Relaxed surfaces of Zr3O (P321)

Miller indices refer to the conventional cell with roughly a = 5.6 Å, c = 29.0 Å. A slab's termination, or an adsorbate's site, needn't be the most stable one. Unless it was free, the lattice is the bulk crystal's, which may come from another functional.

A (0001) slab (22 O and 66 Zr atoms), relaxed in r2SCAN:
88
Lattice="5.6224 0 0 0 9.7382 0 0 0 43.972" pbc="T T F"
O 5.617 0.017 7.965
O 2.741 1.667 8.012
O 0.068 6.461 8.019
Zr 4.599 1.565 8.887
Zr 4.767 8.084 8.884
Zr 1.813 0.075 8.955
Zr 4.732 4.908 9.027
Zr 1.868 6.468 9.045
Zr 1.898 3.253 9.069
Zr 0.925 1.657 11.498
Zr 3.774 3.237 11.507
Zr 3.751 6.511 11.517
Zr 0.957 8.112 11.508
Zr 3.747 9.705 11.479
Zr 0.917 4.881 11.555
O 2.811 8.119 12.845
O 0.003 3.249 12.858
Zr 4.668 1.664 14.165
Zr 1.84 3.214 14.191
Zr 4.724 4.861 14.188
Zr 1.863 6.546 14.182
Zr 4.659 8.083 14.16
Zr 1.925 9.734 14.162
O 2.813 1.621 15.459
O 0.001 6.498 15.46
Zr 3.77 0.041 16.763
Zr 0.961 1.58 16.764
Zr 3.704 3.244 16.764
Zr 0.963 4.917 16.767
Zr 3.775 6.456 16.766
Zr 0.888 8.119 16.766
O 5.622 0.002 18.068
O 2.815 4.87 18.068
Zr 4.733 1.624 19.378
Zr 1.853 3.287 19.377
Zr 4.664 4.83 19.378
Zr 1.922 6.493 19.377
Zr 4.663 8.156 19.377
Zr 1.851 9.7 19.377
O 0.002 3.247 20.683
O 2.812 8.115 20.682
Zr 3.704 0 21.985
Zr 0.962 1.663 21.986
Zr 3.773 3.206 21.986
Zr 0.893 4.869 21.987
Zr 3.771 6.531 21.986
Zr 0.96 8.076 21.986
O 2.813 1.622 23.289
O 0.001 6.492 23.29
Zr 1.852 0.039 24.594
Zr 4.664 1.582 24.595
Zr 1.921 3.246 24.594
Zr 4.663 4.907 24.595
Zr 1.852 6.451 24.595
Zr 4.733 8.114 24.595
O 0.004 -0.001 25.904
O 2.81 4.867 25.904
Zr 0.893 1.625 27.208
Zr 3.773 3.289 27.208
Zr 0.959 4.828 27.209
Zr 3.699 6.488 27.206
Zr 0.963 8.152 27.206
Zr 3.775 9.691 27.205
O 0.002 3.248 28.513
O 2.812 8.11 28.512
Zr 1.913 0.008 29.784
Zr 4.651 1.655 29.781
Zr 1.857 3.205 29.807
Zr 4.736 4.874 29.81
Zr 1.848 6.524 29.812
Zr 4.674 8.061 29.79
O 2.814 1.62 31.114
O 0 6.488 31.127
Zr 3.728 9.726 32.417
Zr 0.963 1.633 32.465
Zr 3.737 3.212 32.474
Zr 0.936 4.902 32.493
Zr 3.768 6.495 32.464
Zr 0.94 8.096 32.455
Zr 4.709 1.616 34.903
Zr 4.679 8.139 34.927
Zr 1.921 9.699 34.945
Zr 4.624 4.794 35.017
Zr 1.788 3.304 35.085
Zr 1.956 6.523 35.088
O 5.552 3.202 35.96
O 2.806 4.852 36.007
O 2.879 8.146 35.953

A (11-25) slab (55 O and 165 Zr atoms), relaxed in r2SCAN with the first 79 atoms held:
220
Lattice="9.7382 0 0 4.8691 32.2016 0 0 0 27.5412" pbc="T T F"
Zr 11.358 19.574 11.472
Zr 3.286 4.967 11.621
Zr 9.697 4.967 11.622
Zr 6.494 13.654 11.646
Zr 6.493 4.936 11.685
O 6.492 9.299 11.666
Zr 3.285 13.624 11.708
Zr 9.698 13.625 11.706
O 4.869 3.375 11.917
Zr 4.869 7.736 11.898
Zr 9.734 31.222 11.938
Zr 6.534 31.25 11.879
Zr 12.947 31.253 11.873
Zr 1.663 7.706 11.961
Zr 8.075 7.706 11.961
Zr 3.244 1.817 12.152
Zr 6.454 1.787 12.215
Zr 9.778 1.788 12.212
Zr 4.874 25.38 12.174
Zr 8.115 25.376 12.181
Zr 11.357 25.38 12.174
O 8.115 29.646 12.164
O 6.492 23.613 12.362
O 9.738 23.612 12.361
O 12.984 23.611 12.361
Zr 6.513 28.055 12.417
Zr 9.715 28.053 12.421
Zr 12.987 28.037 12.454
O 11.361 17.578 12.558
O 9.738 11.647 12.806
O 8.115 5.723 13.056
O 11.361 32.002 13.307
Zr 3.251 21.438 13.387
Zr 6.492 21.434 13.393
Zr 9.734 21.438 13.387
Zr 11.399 15.585 13.645
Zr 4.873 15.553 13.71
Zr 8.073 15.582 13.651
Zr 6.452 9.667 13.901
Zr 9.779 9.667 13.902
O 3.246 13.995 13.945
Zr 3.245 9.636 13.965
Zr 6.489 18.347 14.001
Zr 3.225 18.364 13.964
Zr 9.762 18.362 13.969
Zr 1.624 3.709 14.214
Zr 4.828 3.74 14.152
Zr 8.155 3.74 14.15
O 1.623 8.072 14.196
Zr 4.829 12.398 14.235
Zr 8.154 12.397 14.237
Zr 11.363 12.427 14.175
O 9.738 2.148 14.446
Zr 9.738 6.509 14.427
Zr 8.077 30.026 14.402
Zr 11.403 30.023 14.409
Zr 3.206 6.479 14.49
Zr 6.532 6.479 14.49
Zr 4.865 29.995 14.467
Zr 1.584 0.56 14.744
Zr 4.909 0.561 14.741
Zr 8.114 0.59 14.681
Zr 12.984 24.149 14.711
Zr 6.488 24.153 14.704
Zr 9.743 24.153 14.704
O 12.984 28.419 14.693
O 4.869 22.385 14.89
O 8.115 22.384 14.89
O 11.361 22.386 14.891
Zr 11.382 26.828 14.946
Zr 4.846 26.826 14.951
Zr 8.118 26.81 14.983
O 6.492 16.351 15.088
O 4.869 10.42 15.335
O 3.246 4.496 15.585
O 6.492 30.775 15.836
Zr 4.865 20.211 15.916
Zr 8.12 20.211 15.916
Zr 11.361 20.207 15.923
O 11.378 20.017 7.78
O 9.761 14.118 7.983
O 8.128 8.193 8.24
O 6.498 2.256 8.505
Zr 6.509 23.848 8.518
Zr 9.747 23.911 8.522
Zr 13.004 23.935 8.525
Zr 11.625 18.18 8.639
O 3.361 16.476 8.698
Zr 4.971 18.015 8.742
Zr 3.28 20.995 8.669
Zr 9.794 20.955 8.749
Zr 9.976 12.25 8.844
Zr 8.185 18.051 8.776
O 1.719 10.538 8.946
Zr 6.544 20.834 8.889
Zr 3.311 12.104 8.987
Zr 6.575 12.147 9.039
Zr 11.405 14.971 8.95
Zr 8.328 6.321 9.099
Zr 8.209 14.856 9.146
O 9.811 4.615 9.21
Zr 1.669 6.18 9.243
Zr 9.769 9.034 9.218
Zr 4.809 14.869 9.219
Zr 6.648 0.374 9.326
Zr 4.952 6.217 9.302
Zr 6.577 8.931 9.406
Zr 9.752 0.248 9.504
Zr 3.302 0.292 9.53
Zr 8.13 3.101 9.492
Zr 3.176 8.938 9.462
O 12.995 30.895 9.47
Zr 1.539 3.016 9.72
Zr 4.946 3.01 9.67
Zr 6.499 26.497 9.709
Zr 9.734 26.532 9.728
Zr 12.984 26.551 9.733
Zr 8.106 29.323 9.943
O 6.522 18.859 10.02
O 11.366 24.749 9.996
O 4.891 24.771 9.994
O 8.123 24.766 9.999
Zr 4.821 29.328 9.992
Zr 11.41 29.364 10.006
O 4.87 12.907 10.276
O 3.241 6.982 10.529
O 1.609 1.054 10.782
Zr 11.387 22.634 10.882
Zr 4.881 22.658 10.906
Zr 8.132 22.662 10.918
Zr 3.247 16.78 11.133
Zr 6.561 16.836 11.131
Zr 9.767 16.775 11.101
Zr 4.84 19.631 11.337
Zr 4.924 10.898 11.378
Zr 8.125 10.857 11.364
Zr 11.349 10.873 11.362
O 8.12 15.228 11.396
Zr 8.098 19.632 11.4
Zr 3.185 14.323 16.173
Zr 6.54 14.353 16.172
Zr 9.745 14.316 16.253
Zr 1.565 8.408 16.435
Zr 4.914 8.425 16.429
Zr 8.116 8.397 16.532
O 8.11 12.756 16.483
Zr 11.381 17.104 16.529
Zr 4.926 17.067 16.587
Zr 8.103 17.077 16.561
Zr 3.292 2.512 16.684
Zr 9.682 2.493 16.683
O 6.482 6.836 16.749
Zr 6.497 11.16 16.727
Zr 6.498 2.481 16.781
Zr 3.288 11.124 16.784
Zr 9.704 11.161 16.793
Zr 6.538 28.809 16.938
Zr 12.933 28.798 16.923
O 4.859 0.925 16.998
Zr 1.669 5.219 17.04
Zr 4.879 5.24 16.986
Zr 8.083 5.248 17.048
Zr 9.747 28.787 17.033
Zr 4.87 22.996 17.148
Zr 11.356 22.995 17.144
Zr 8.123 22.993 17.158
O 8.105 27.236 17.233
Zr 8.126 31.535 17.236
Zr 4.919 31.517 17.294
Zr 11.335 31.549 17.3
O 3.251 21.22 17.396
O 6.489 21.224 17.381
O 9.745 21.212 17.383
Zr 6.519 25.64 17.542
Zr 12.984 25.651 17.518
O 11.38 15.079 17.606
Zr 9.73 25.665 17.556
O 9.752 9.156 17.884
O 8.135 3.243 18.135
O 11.386 29.546 18.378
Zr 3.248 19.045 18.501
Zr 6.498 19.034 18.489
Zr 9.751 19.035 18.49
Zr 4.815 13.08 18.635
Zr 8.091 13.111 18.699
Zr 11.455 13.081 18.671
Zr 3.19 7.201 18.912
Zr 9.823 7.177 18.947
Zr 3.247 15.804 18.94
Zr 6.534 15.771 18.915
Zr 9.769 15.795 18.928
Zr 6.501 7.208 18.972
Zr 1.574 1.295 19.165
Zr 4.878 1.298 19.222
Zr 8.203 1.266 19.197
Zr 1.623 9.929 19.172
Zr 4.882 9.914 19.151
Zr 8.122 9.88 19.246
O 3.232 11.482 19.18
Zr 3.268 4.014 19.408
Zr 9.748 4.016 19.421
O 1.614 5.582 19.439
Zr 4.826 27.624 19.404
Zr 11.479 27.586 19.449
Zr 6.505 3.968 19.495
O 4.861 20.205 19.518
O 8.116 20.185 19.528
O 11.382 20.212 19.515
Zr 8.128 27.632 19.465
Zr 6.494 21.738 19.58
Zr 9.738 21.72 19.586
Zr 12.99 21.785 19.594
Zr 6.522 30.327 19.661
Zr 9.762 30.28 19.746
Zr 12.992 30.321 19.673
O 4.866 31.876 19.692
Zr 4.864 24.439 19.917
Zr 8.134 24.364 19.936
Zr 11.384 24.4 19.905
O 12.982 26 19.928

A (10-10) slab (33 O and 99 Zr atoms), relaxed in r2SCAN with the first 44 atoms held:
132
Lattice="5.6224 0 0 0 28.972 0 0 0 28.0655" pbc="T T F"
O 0 0 12.41
Zr 1.872 1.509 12.406
Zr 3.738 4.022 12.434
Zr 1.92 6.662 12.414
Zr 3.77 9.272 12.37
O 0 10.571 12.41
Zr 3.702 14.486 12.41
Zr 1.851 17.098 12.369
O 0 18.401 12.41
Zr 1.92 22.31 12.406
Zr 3.738 24.95 12.387
Zr 1.872 27.463 12.415
Zr 1.851 11.874 12.451
Zr 3.77 19.7 12.45
O 2.811 -0.001 14.033
Zr 4.69 1.509 14.033
Zr 0.963 4.022 14.03
O 2.811 5.343 14.033
Zr 0.892 9.272 14.035
Zr 4.661 11.874 13.993
O 2.811 13.181 14.033
Zr 4.732 17.098 14.034
Zr 0.961 19.7 13.995
O 2.811 21.011 14.033
Zr 4.683 27.463 14.029
Zr 4.659 6.662 14.071
Zr 0.96 14.486 14.073
Zr 4.666 22.31 14.075
Zr 0.922 24.95 14.054
Zr 3.733 4.022 15.636
Zr 1.855 6.662 15.614
Zr 3.771 14.486 15.616
Zr 1.847 22.31 15.618
O 0 0.001 15.656
Zr 1.872 1.509 15.661
O 0 7.961 15.656
Zr 3.772 9.272 15.695
Zr 1.921 11.874 15.655
O 0 15.792 15.656
Zr 1.85 17.098 15.696
Zr 3.703 19.7 15.655
O 0 23.629 15.656
Zr 3.774 24.95 15.659
Zr 1.879 27.463 15.656
Zr 4.511 6.628 7.639
Zr 1.1 9.282 7.624
O 2.809 10.559 7.6
Zr 4.487 11.817 7.633
Zr 1.066 14.51 7.634
Zr 4.532 17.109 7.639
O 2.824 18.385 7.595
Zr 1.155 19.659 7.627
Zr 4.543 1.485 7.746
Zr 1.155 4.043 7.654
Zr 4.591 22.381 7.65
Zr 1.124 24.864 7.665
Zr 4.539 27.484 7.738
O 2.997 28.965 8.086
O 0.028 5.345 9.047
Zr 1.782 11.888 9.049
O 5.54 13.187 9.038
Zr 3.86 19.718 9.042
O 0.099 21.018 9.035
Zr 3.753 9.241 9.133
Zr 1.88 17.086 9.141
Zr 1.821 1.512 9.169
Zr 3.777 3.998 9.165
Zr 1.897 6.666 9.205
Zr 3.692 14.49 9.193
Zr 1.951 22.305 9.213
Zr 3.735 24.943 9.176
Zr 1.827 27.451 9.164
O 5.518 28.967 9.202
Zr 4.684 6.655 10.721
Zr 0.921 14.474 10.728
Zr 4.702 22.296 10.734
Zr 0.937 4.048 10.762
O 2.83 7.961 10.798
Zr 1.001 9.277 10.819
Zr 4.699 11.853 10.76
O 2.782 15.783 10.8
Zr 4.621 17.092 10.826
Zr 0.927 19.675 10.762
O 2.847 23.616 10.819
Zr 0.979 24.912 10.771
Zr 4.663 1.484 10.874
Zr 4.669 27.467 10.863
O 2.808 28.961 10.91
Zr 4.644 1.486 17.187
Zr 1.005 9.282 17.234
Zr 4.628 17.096 17.243
Zr 4.672 27.475 17.208
O 2.804 28.955 17.157
Zr 0.879 4.066 17.291
Zr 4.702 6.694 17.305
O 2.849 10.581 17.267
Zr 4.708 11.89 17.336
Zr 0.927 14.51 17.305
O 2.798 18.403 17.269
Zr 0.939 19.696 17.332
Zr 4.731 22.321 17.292
Zr 0.985 24.921 17.254
Zr 1.79 1.502 18.881
Zr 3.694 4.022 18.851
Zr 3.759 9.28 18.931
Zr 1.939 11.868 18.871
Zr 1.891 17.112 18.926
Zr 3.731 19.698 18.876
Zr 1.831 27.418 18.918
O 5.52 28.968 18.872
O 5.544 5.345 19.003
Zr 1.783 6.651 18.984
O 0.093 13.171 19.028
Zr 3.85 14.471 19.017
O 5.595 20.995 18.999
Zr 1.856 22.282 18.969
Zr 3.896 25.021 19.022
O 2.971 0 19.974
Zr 4.501 1.546 20.297
Zr 1.093 4.021 20.387
Zr 4.467 6.674 20.421
Zr 1.101 9.25 20.419
Zr 4.566 11.845 20.432
Zr 1.151 14.532 20.431
Zr 4.535 17.081 20.43
Zr 1.091 19.678 20.421
Zr 4.572 22.368 20.402
O 2.881 23.628 20.399
Zr 4.542 27.58 20.369
O 2.806 7.962 20.455
O 2.822 15.8 20.467
Zr 1.162 24.819 20.506

A (11-24) slab (44 O and 132 Zr atoms), relaxed in r2SCAN with the first 69 atoms held:
176
Lattice="9.7382 0 0 0 31.0777 0 0 0 26.6873" pbc="T T F"
O 0 27.009 11.325
O 3.246 27.008 11.325
O 6.492 27.01 11.325
Zr 8.114 14.227 11.44
Zr 1.583 14.253 11.374
Zr 4.91 14.252 11.375
Zr 6.494 17.026 11.422
Zr 3.285 17 11.487
Zr 9.698 17.002 11.484
O 1.623 4.371 11.585
O 6.492 12.687 11.797
O 1.623 21.011 12.012
Zr 3.286 8.366 12.104
Zr 9.697 8.365 12.106
Zr 6.493 8.34 12.171
Zr 1.663 11.123 12.22
Zr 4.869 11.148 12.155
Zr 8.075 11.123 12.22
O 4.869 6.803 12.529
Zr 3.251 24.925 12.524
Zr 6.492 24.923 12.531
Zr 9.734 24.925 12.524
O 0 15.12 12.741
Zr 1.665 2.488 12.844
Zr 8.077 2.49 12.837
Zr 4.865 2.464 12.905
Zr 3.244 5.27 12.89
Zr 0.04 5.245 12.952
Zr 6.454 5.244 12.955
O 3.246 0.912 13.258
Zr 1.661 19.113 13.258
Zr 4.873 19.087 13.325
Zr 8.073 19.111 13.264
Zr 3.225 21.909 13.35
Zr 0.024 21.907 13.355
Zr 6.489 21.894 13.388
O 8.115 9.236 13.473
Zr 0.004 27.738 13.615
Zr 3.246 27.736 13.623
Zr 6.488 27.738 13.616
Zr 1.644 30.425 13.639
Zr 4.846 30.423 13.644
O 3.246 17.553 13.686
Zr 8.118 30.41 13.677
O 1.623 25.993 13.946
O 4.869 25.992 13.946
O 8.115 25.991 13.945
Zr 0.041 13.235 13.996
Zr 6.452 13.236 13.994
Zr 1.625 16.009 14.043
Zr 3.245 13.21 14.061
Zr 4.829 15.984 14.105
Zr 8.154 15.983 14.108
O 6.492 3.353 14.206
O 1.623 11.67 14.418
O 6.492 19.994 14.633
Zr 4.828 7.348 14.727
Zr 8.155 7.349 14.725
Zr 1.624 7.323 14.791
Zr 0 10.131 14.776
Zr 3.206 10.106 14.841
Zr 6.532 10.106 14.841
O 0 5.786 15.15
Zr 4.865 23.908 15.144
Zr 8.12 23.908 15.144
Zr 1.623 23.905 15.152
O 4.869 14.103 15.362
Zr 3.208 1.473 15.458
Zr 6.534 1.471 15.464
O 0.029 17.2 7.719
Zr 1.746 21.188 8.096
O 3.367 19.604 8.242
Zr 4.963 21.142 8.165
Zr 8.162 21.21 8.158
Zr 6.499 23.861 8.193
Zr 3.237 23.725 8.282
Zr 0.015 23.817 8.276
O 8.12 11.308 8.476
Zr 1.669 18.103 8.636
Zr 0.217 15.409 8.747
Zr 8.211 18.025 8.828
Zr 3.3 15.272 8.907
Zr 4.816 18.044 8.907
O 1.704 13.711 9.008
Zr 6.592 15.316 8.957
O 6.501 5.408 9.219
Zr 0.013 12.228 9.398
O 6.516 22.03 9.43
Zr 8.316 9.51 9.486
Zr 1.66 9.383 9.645
Zr 6.58 12.144 9.584
Zr 3.167 12.155 9.637
O 0.069 7.817 9.741
Zr 4.937 9.423 9.69
Zr 1.621 25.901 9.979
Zr 4.879 25.88 9.963
Zr 8.105 25.898 9.965
Zr 8.13 6.324 10.148
O 4.871 16.171 10.118
Zr 6.64 3.597 10.189
Zr 4.951 6.252 10.32
Zr 0.013 3.486 10.382
Zr 3.303 3.532 10.394
Zr 1.54 6.261 10.376
O 8.127 1.94 10.48
Zr 0.04 20.101 10.615
Zr 3.228 20.143 10.624
Zr 6.564 20.126 10.643
Zr 1.604 22.895 10.793
Zr 4.922 22.893 10.779
Zr 8.073 22.907 10.791
O 3.238 10.288 10.858
O 8.127 18.57 11.037
Zr 3.236 0.398 11.07
Zr 6.552 0.441 11.141
Zr 9.685 0.411 11.127
Zr 1.634 28.727 11.074
Zr 4.865 28.732 11.069
Zr 8.109 28.748 11.056
Zr 0.011 1.465 15.549
Zr 8.127 4.223 15.54
Zr 1.596 4.243 15.598
Zr 4.919 4.203 15.601
Zr 6.573 18.104 15.835
Zr 3.188 18.033 15.908
Zr 4.855 20.927 15.899
Zr 8.128 20.925 15.911
O 8.108 31.02 15.886
Zr 9.727 17.979 16.018
O 3.257 8.205 16.092
Zr 1.615 26.784 16.146
Zr 1.612 20.843 16.215
Zr 4.881 26.792 16.157
Zr 8.118 26.785 16.162
Zr 3.246 29.455 16.313
Zr 6.52 29.455 16.311
Zr 9.734 29.478 16.326
O 8.047 16.524 16.488
O 0.004 25.021 16.548
O 3.249 25.024 16.549
Zr 1.62 12.201 16.599
Zr 4.952 12.209 16.576
Zr 8.064 12.213 16.556
Zr 3.189 14.886 16.608
Zr 9.671 14.905 16.586
Zr 6.45 14.996 16.588
O 6.488 25.015 16.567
O 1.645 2.338 16.833
O 1.607 18.89 16.927
O 6.467 10.656 17.207
Zr 3.331 6.324 17.314
Zr 6.443 6.345 17.287
Zr 0.007 6.355 17.338
Zr 4.868 9.093 17.312
Zr 8.121 9.082 17.308
Zr 1.615 9.03 17.374
Zr 6.49 23.011 17.737
Zr 0.007 23.07 17.748
Zr 3.237 23.07 17.749
Zr 4.827 0.516 18.018
O 4.86 4.779 17.95
Zr 1.74 0.479 18.063
Zr 8.117 0.524 18.073
Zr 0.021 3.183 18.132
Zr 3.248 3.227 18.063
Zr 6.519 3.229 18.057
Zr 0.013 25.742 18.722
Zr 6.485 25.723 18.73
Zr 3.247 25.813 18.708
O 3.247 30.023 18.675
O 1.649 24.226 18.793
O 4.872 24.201 18.769
O 8.091 24.174 18.783
Zr 1.643 28.436 18.809
Zr 8.121 28.396 18.8
Zr 4.877 28.47 18.805

A (11-25) slab (55 O and 165 Zr atoms), relaxed in r2SCAN with the first 74 atoms held:
220
Lattice="9.7382 0 0 4.8691 32.2016 0 0 0 27.5669" pbc="T T F"
O 4.869 24.839 11.533
O 8.115 24.838 11.533
O 11.361 24.84 11.534
Zr 4.846 29.28 11.593
Zr 8.118 29.264 11.625
Zr 11.382 29.282 11.589
O 6.492 18.805 11.73
O 4.869 12.874 11.977
O 3.246 6.95 12.228
O 1.623 1.028 12.479
Zr 4.865 22.665 12.558
Zr 8.12 22.665 12.559
Zr 11.361 22.662 12.565
Zr 3.204 16.809 12.823
Zr 6.53 16.812 12.817
Zr 9.742 16.781 12.882
Zr 4.91 10.894 13.074
Zr 8.114 10.863 13.137
Zr 11.321 10.894 13.073
O 8.115 15.222 13.117
Zr 4.893 19.589 13.141
Zr 8.095 19.591 13.136
Zr 11.358 19.574 13.173
Zr 3.286 4.967 13.322
Zr 9.697 4.967 13.324
Zr 6.494 13.654 13.347
Zr 6.493 4.936 13.386
O 6.492 9.299 13.368
Zr 3.285 13.624 13.409
Zr 9.698 13.625 13.407
O 4.869 3.375 13.618
Zr 4.869 7.736 13.599
Zr 9.734 31.222 13.639
Zr 6.534 31.25 13.58
Zr 12.947 31.253 13.574
Zr 1.663 7.706 13.662
Zr 8.075 7.706 13.662
Zr 3.244 1.817 13.853
Zr 6.454 1.787 13.916
Zr 9.778 1.788 13.913
Zr 4.874 25.38 13.876
Zr 8.115 25.376 13.883
Zr 11.357 25.38 13.876
O 8.115 29.646 13.865
O 6.492 23.613 14.063
O 9.738 23.612 14.062
O 12.984 23.611 14.062
Zr 6.513 28.055 14.118
Zr 9.715 28.053 14.123
Zr 12.987 28.037 14.155
O 11.361 17.578 14.26
O 9.738 11.647 14.507
O 8.115 5.723 14.757
O 11.361 32.002 15.008
Zr 3.251 21.438 15.088
Zr 6.492 21.434 15.095
Zr 9.734 21.438 15.088
Zr 11.399 15.585 15.346
Zr 4.873 15.553 15.412
Zr 8.073 15.582 15.353
Zr 6.452 9.667 15.602
Zr 9.779 9.667 15.604
O 3.246 13.995 15.646
Zr 3.245 9.636 15.666
Zr 6.489 18.347 15.702
Zr 3.225 18.364 15.666
Zr 9.762 18.362 15.67
Zr 1.624 3.709 15.915
Zr 4.828 3.74 15.853
Zr 8.155 3.74 15.851
O 1.623 8.072 15.897
Zr 4.829 12.398 15.936
Zr 8.154 12.397 15.939
Zr 11.363 12.427 15.876
Zr 4.872 25.081 7.71
Zr 8.11 25.071 7.711
Zr 11.362 25.11 7.711
Zr 3.232 19.297 7.836
O 8.135 17.695 7.874
Zr 6.496 19.266 7.884
Zr 9.733 19.258 7.914
O 6.5 11.789 8.122
Zr 8.103 13.359 8.142
Zr 11.348 13.41 8.068
Zr 11.345 22.044 8.086
Zr 4.874 22.087 8.137
Zr 8.065 22.07 8.133
Zr 4.854 13.363 8.155
Zr 9.725 7.496 8.317
Zr 3.24 16.074 8.338
O 4.879 5.87 8.377
Zr 3.229 7.445 8.412
Zr 6.481 7.44 8.393
Zr 6.547 16.086 8.38
Zr 9.65 16.104 8.369
Zr 4.871 1.497 8.65
Zr 8.119 1.576 8.583
Zr 1.612 10.159 8.593
Zr 4.924 10.167 8.643
Zr 8.027 10.194 8.617
O 8.112 32.165 8.633
Zr 1.614 1.55 8.674
Zr 9.73 4.253 8.846
Zr 3.298 4.253 8.906
Zr 6.404 4.27 8.873
Zr 4.867 27.727 8.948
Zr 8.118 27.742 8.925
Zr 11.369 27.717 8.956
Zr 12.977 30.559 9.117
O 11.339 20.053 9.186
O 6.496 25.991 9.182
O 9.751 25.991 9.195
O 12.976 25.986 9.194
Zr 6.55 30.586 9.158
Zr 9.69 30.583 9.156
O 9.718 14.128 9.43
O 8.095 8.214 9.679
O 6.478 2.284 9.936
Zr 6.495 23.899 10.115
Zr 9.742 23.877 10.085
Zr 12.978 23.876 10.088
Zr 4.868 18.039 10.315
Zr 8.065 18.039 10.281
Zr 11.398 18.04 10.258
Zr 6.444 12.146 10.522
Zr 9.771 12.126 10.515
Zr 3.237 12.131 10.576
O 3.261 16.453 10.562
Zr 3.214 20.811 10.559
Zr 6.482 20.796 10.603
Zr 9.759 20.822 10.585
Zr 1.612 6.214 10.83
Zr 4.824 6.23 10.776
Zr 8.147 6.208 10.767
O 1.633 10.533 10.814
Zr 11.362 14.891 10.782
Zr 4.828 14.86 10.877
Zr 8.168 14.874 10.881
Zr 3.192 0.326 11.021
Zr 6.523 0.278 11.033
Zr 9.734 8.974 11.032
Zr 9.725 0.265 11.086
O 9.744 4.617 11.066
Zr 3.204 8.943 11.133
Zr 6.546 8.959 11.131
Zr 8.113 3.051 11.287
O 12.978 30.882 11.343
Zr 1.572 3.023 11.388
Zr 4.922 3.034 11.377
Zr 6.491 26.578 11.402
Zr 9.738 26.572 11.404
Zr 12.986 26.562 11.415
Zr 8.105 30.004 16.117
Zr 11.412 30.062 16.125
O 9.735 2.149 16.164
Zr 3.193 6.475 16.182
Zr 6.504 6.498 16.197
Zr 9.729 6.509 16.199
Zr 4.879 29.964 16.155
Zr 6.483 24.217 16.318
Zr 9.735 24.231 16.313
Zr 12.963 24.22 16.323
Zr 1.567 0.551 16.431
O 12.967 28.443 16.42
Zr 4.873 0.583 16.452
Zr 8.102 0.605 16.454
O 4.853 22.44 16.553
O 8.107 22.447 16.565
O 11.34 22.455 16.552
Zr 4.788 26.835 16.711
Zr 8.03 26.886 16.696
O 6.508 16.327 16.77
Zr 11.305 26.91 16.758
O 4.871 10.388 17.034
O 3.244 4.468 17.281
O 6.483 30.745 17.522
Zr 11.342 20.235 17.682
Zr 4.863 20.266 17.675
Zr 8.106 20.272 17.685
Zr 6.593 14.358 17.838
Zr 3.169 14.337 17.899
Zr 9.739 14.223 18.044
Zr 4.838 17.066 18.015
Zr 4.938 8.434 18.1
Zr 8.118 17.091 18.077
Zr 1.54 8.436 18.157
Zr 11.307 16.949 18.2
Zr 3.309 2.514 18.346
Zr 8.086 8.335 18.347
Zr 3.158 11.149 18.262
Zr 6.437 11.197 18.32
O 8.042 12.745 18.346
Zr 9.65 2.519 18.413
Zr 1.547 5.231 18.523
Zr 9.519 11.038 18.464
Zr 6.458 2.421 18.599
Zr 4.806 5.272 18.572
O 6.395 6.836 18.618
Zr 6.554 28.809 18.613
Zr 7.881 5.135 18.717
O 6.489 21.433 18.675
O 9.71 21.424 18.687
O 12.959 21.401 18.693
Zr 12.883 28.836 18.669
Zr 11.337 22.931 18.751
Zr 4.841 22.954 18.751
Zr 8.09 23.005 18.762
Zr 9.676 28.743 18.819
Zr 14.501 31.51 18.755
Zr 8.023 31.565 18.825
O 4.758 0.92 18.874
Zr 11.112 31.437 18.993
O 11.332 15.068 19.064
Zr 6.399 25.629 19.082
Zr 9.6 25.603 19.087
Zr 12.9 25.572 19.098
O 8.007 27.208 19.119
O 9.727 9.17 19.327
O 8.099 3.264 19.574
O 11.327 29.552 19.828
